Relaxed point defects in CuGeAsS (Pmn21)

Each is one defect in a periodic cell, named by the atoms that it adds and removes. Nearby atoms may have rearranged, and its site needn't be the most stable one. Unless it was free, the lattice is the bulk crystal's, which may come from another functional.

S in place of one As atom (As23Cu24Ge24S25, charge +1), relaxed in r2SCAN+rVV10:
96
Lattice="0 7.6195 -10.8715 0 -7.6195 -10.8715 -11.4963 7.6195 0" pbc="T T T"
S -1.887 0.859 -20.391
Ge -5.734 2.803 -19.272
Ge -1.951 2.79 -19.3
Cu -9.581 6.737 -18.911
S -0.001 -0.862 -17.693
As -7.652 2.677 -17.733
As -3.82 2.667 -17.714
S -7.658 6.739 -17.695
Ge -3.844 4.828 -16.556
Ge -0.002 -2.782 -16.543
Ge -7.661 4.82 -16.546
Cu -0.002 0.997 -16.336
Cu -3.833 0.843 -16.206
Cu -7.673 8.465 -16.205
As -1.921 -2.671 -15.02
S -5.746 0.874 -14.974
S -1.883 0.905 -15.019
As -5.75 4.944 -15.01
As -1.942 4.94 -15.007
As -9.579 4.953 -15.02
S -9.614 8.525 -15.019
S -5.753 8.494 -14.975
Ge -9.581 2.802 -13.844
Ge -5.749 2.796 -13.829
Ge -1.917 2.791 -13.827
Ge -9.58 10.41 -13.824
Cu -5.749 -0.858 -13.488
Cu -1.911 -0.838 -13.529
Cu -9.581 6.784 -13.529
Cu -5.751 6.763 -13.489
Cu -1.926 6.771 -13.496
As -0.001 -4.943 -12.314
S -7.672 -0.871 -12.253
S -3.818 -0.871 -12.265
As -7.675 2.675 -12.303
As -3.835 2.672 -12.298
As -0.002 2.674 -12.296
S -7.677 6.749 -12.261
S -11.494 6.755 -12.274
As -7.665 10.293 -12.295
S -3.83 6.75 -12.25
Ge -3.828 -2.797 -11.121
Ge -0.001 -2.792 -11.142
Ge -7.67 4.822 -11.122
Ge -3.835 4.819 -11.113
Ge -0.004 4.817 -11.109
Ge -7.666 12.439 -11.111
Cu -0.004 -6.768 -10.806
Cu -7.706 0.866 -10.763
Cu -3.843 0.859 -10.773
Cu -0.005 0.859 -10.776
Cu -7.666 8.48 -10.773
Cu -3.817 8.491 -10.762
As -5.743 -2.672 -9.588
As -1.899 -2.665 -9.586
As -5.759 4.947 -9.587
As -1.921 4.94 -9.581
As -9.599 4.955 -9.588
As -9.582 12.56 -9.582
S -9.619 0.86 -9.512
S -5.767 0.881 -9.549
S -1.919 0.882 -9.542
S -9.582 8.501 -9.541
S -5.741 8.501 -9.544
Ge -9.547 2.796 -8.426
Ge -5.765 2.801 -8.402
Ge -1.926 2.8 -8.387
Ge -9.574 10.42 -8.389
Cu -5.75 -0.853 -8.071
Cu -1.925 -0.851 -8.067
Cu -9.577 6.768 -8.067
Cu -5.751 6.765 -8.069
Cu -1.918 6.739 -8.043
S -0.001 -4.839 -6.953
As -3.851 2.673 -6.861
As -0.002 2.689 -6.864
S -3.837 -0.873 -6.829
S -0.002 -0.905 -6.841
As -7.679 2.669 -6.843
S -7.664 6.748 -6.83
S -3.839 6.738 -6.825
Ge -7.658 4.83 -5.683
Ge -3.837 4.819 -5.677
Ge -0.003 -2.762 -5.617
Cu -0.001 0.85 -5.362
Cu -3.84 0.858 -5.341
Cu -7.663 8.479 -5.343
S -1.914 0.875 -4.118
As -9.561 4.938 -4.135
As -5.749 4.944 -4.141
S -9.581 8.497 -4.116
Ge -5.751 2.796 -2.958
Ge -1.916 2.798 -2.974
Cu -9.578 6.77 -2.626
S -0.003 -0.889 -1.401
As -3.827 2.676 -1.434

As in place of one Ge atom (As25Cu24Ge23S24, charge +1), relaxed in r2SCAN+rVV10:
96
Lattice="0 7.6195 -10.8715 0 -7.6195 -10.8715 -11.4963 7.6195 0" pbc="T T T"
S -1.912 0.866 -20.415
Ge -5.747 2.8 -19.27
Ge -1.934 2.792 -19.283
Cu -9.577 6.757 -18.93
As -11.493 10.251 -17.758
S 0.001 -0.882 -17.7
As -7.658 2.673 -17.733
As -3.834 2.669 -17.734
S -7.66 6.741 -17.697
Ge -3.839 4.821 -16.563
Ge 0.001 -2.798 -16.533
Ge -7.656 4.82 -16.55
Cu -3.838 0.853 -16.215
Cu -0.001 0.85 -16.218
Cu -7.661 8.472 -16.215
As -1.924 -2.67 -15.018
S -5.745 0.877 -14.974
S -1.918 0.876 -14.98
As -9.571 4.95 -15.018
As -5.742 4.946 -15.013
As -1.927 4.955 -14.998
S -9.575 8.497 -14.98
S -5.747 8.497 -14.975
Ge -9.575 2.813 -13.823
Ge -5.745 2.799 -13.831
Ge -1.904 2.782 -13.817
Ge -9.586 10.404 -13.819
Cu -5.745 -0.856 -13.495
Cu -1.918 -0.857 -13.496
Cu -9.581 6.763 -13.496
Cu -5.753 6.765 -13.495
Cu -1.915 6.773 -13.492
S -7.667 -0.889 -12.269
S -3.832 -0.879 -12.258
S -0.001 -0.883 -12.262
As -11.493 2.674 -12.296
As -7.661 2.679 -12.295
As -3.831 2.67 -12.297
S -7.666 6.744 -12.258
S -3.83 6.729 -12.27
As -11.493 10.283 -12.282
As -7.663 10.291 -12.296
Ge -3.832 -2.798 -11.109
Ge -11.495 4.818 -11.114
Ge -7.661 4.824 -11.111
Ge -3.829 4.812 -11.109
Ge -0.001 4.814 -11.105
Ge -7.665 12.434 -11.108
Cu -0.001 -6.766 -10.782
Cu -7.668 0.849 -10.788
Cu -0.004 0.843 -10.774
Cu -3.833 0.852 -10.772
Cu -7.668 8.475 -10.771
Cu -3.831 8.467 -10.788
As -5.747 -2.673 -9.581
As -1.91 -2.678 -9.582
As -9.582 4.945 -9.582
As -5.746 4.949 -9.582
As -1.915 4.94 -9.576
As -9.58 12.56 -9.578
S -9.582 0.868 -9.542
S -5.751 0.878 -9.545
S -1.913 0.87 -9.533
S -9.583 8.491 -9.535
S -5.743 8.498 -9.546
Ge -9.555 2.796 -8.412
Ge -5.745 2.801 -8.4
Ge -1.919 2.795 -8.391
Ge -9.571 10.417 -8.393
Cu -5.745 -0.855 -8.063
Cu -1.902 -0.863 -8.05
Cu -9.593 6.761 -8.051
Cu -5.751 6.766 -8.064
Cu -1.92 6.756 -8.057
As -7.658 2.668 -6.863
As -3.835 2.672 -6.862
As -11.493 10.305 -6.868
S -3.829 -0.872 -6.823
S -0.001 -0.842 -6.8
S -3.836 6.742 -6.825
S -7.667 6.751 -6.822
As 0 -2.794 -5.687
Ge -7.654 4.823 -5.693
Ge -3.838 4.82 -5.68
Cu -3.837 0.86 -5.339
Cu -0.003 0.892 -5.323
Cu -7.663 8.482 -5.337
S -1.922 0.893 -4.097
As -5.751 4.945 -4.142
As -9.566 4.958 -4.129
S -9.574 8.511 -4.099
Ge -5.746 2.799 -2.958
Ge -1.915 2.814 -2.948
Cu -9.583 6.773 -2.62
S -0.001 -0.885 -1.385
As -3.832 2.677 -1.424

Ge in place of one As atom (As23Cu24Ge25S24, charge -1), relaxed in r2SCAN+rVV10:
96
Lattice="0 7.6195 -10.8715 0 -7.6195 -10.8715 -11.4963 7.6195 0" pbc="T T T"
S -1.937 0.886 -20.436
Ge -5.755 2.801 -19.259
Ge -1.857 2.784 -19.229
Cu -9.583 6.773 -18.949
As -3.829 2.679 -17.757
Ge 0 2.584 -17.665
As -7.677 2.677 -17.739
S -7.667 6.748 -17.696
S -11.495 6.756 -17.691
Ge -11.495 4.822 -16.569
Ge -7.668 4.824 -16.553
Ge -3.815 4.811 -16.548
Cu -0.001 0.816 -16.152
Cu -3.83 0.872 -16.217
Cu -7.668 8.491 -16.214
As -1.909 -2.68 -15.023
S -5.75 0.888 -14.984
As -9.585 4.942 -15.023
As -5.743 4.946 -15.031
As -1.89 4.948 -15.028
S -5.742 8.508 -14.984
S -1.931 0.855 -14.946
S -9.562 8.477 -14.943
Ge -9.578 2.804 -13.825
Ge -5.747 2.808 -13.833
Ge -1.915 2.803 -13.842
Ge -9.576 10.427 -13.842
Cu -5.748 -0.854 -13.516
Cu -1.917 -0.886 -13.474
Cu -9.577 6.735 -13.473
Cu -5.745 6.766 -13.517
Cu -1.915 6.754 -13.496
As 0.001 -4.944 -12.292
S -7.656 -0.884 -12.269
S -3.844 -0.886 -12.263
As -7.659 2.684 -12.296
As -3.83 2.678 -12.304
S -7.647 6.737 -12.263
S -3.838 6.738 -12.266
As -11.494 10.296 -12.308
As -7.664 10.299 -12.304
S 0.001 -0.897 -12.249
Ge -3.83 -2.798 -11.103
Ge 0 -2.808 -11.085
Ge -7.665 4.825 -11.103
Ge -3.831 4.821 -11.115
Ge -0.001 4.819 -11.119
Ge -7.661 12.441 -11.114
Cu -0.001 -6.757 -10.765
Cu -7.652 0.854 -10.795
Cu -3.832 0.855 -10.787
Cu -0.001 0.856 -10.789
Cu -7.666 8.477 -10.787
Cu -3.852 8.475 -10.787
As -5.751 -2.676 -9.577
As -1.925 -2.697 -9.567
S -9.557 0.887 -9.562
As -9.57 4.92 -9.568
As -5.741 4.943 -9.578
As -1.915 4.944 -9.583
As -9.581 12.565 -9.586
S -5.741 0.881 -9.544
S -1.914 0.869 -9.549
S -9.578 8.491 -9.549
S -5.755 8.5 -9.539
Ge -9.637 2.785 -8.354
Ge -5.741 2.8 -8.39
Ge -1.905 2.792 -8.408
Ge -9.584 10.414 -8.407
Cu -5.749 -0.855 -8.062
Cu -1.907 -0.863 -8.061
Cu -9.589 6.756 -8.063
Cu -5.746 6.763 -8.06
Cu -1.913 6.774 -8.078
As -7.666 2.678 -6.882
As -3.817 2.674 -6.872
As -11.494 10.286 -6.866
S -3.829 -0.885 -6.824
S -7.665 6.736 -6.825
S -3.825 6.746 -6.824
S -11.495 6.769 -6.806
Ge 0.001 -2.841 -5.744
Ge -7.676 4.811 -5.677
Ge -3.825 4.821 -5.683
Cu -3.828 0.857 -5.35
Cu -0.001 0.875 -5.326
Cu -7.67 8.476 -5.349
As -9.603 4.949 -4.161
As -5.748 4.945 -4.159
S -1.916 0.878 -4.096
S -9.577 8.5 -4.097
Ge -5.744 2.808 -2.962
Ge -1.915 2.801 -2.952
Cu -9.581 6.755 -2.629
As -3.836 2.681 -1.424
S -11.495 6.745 -1.383
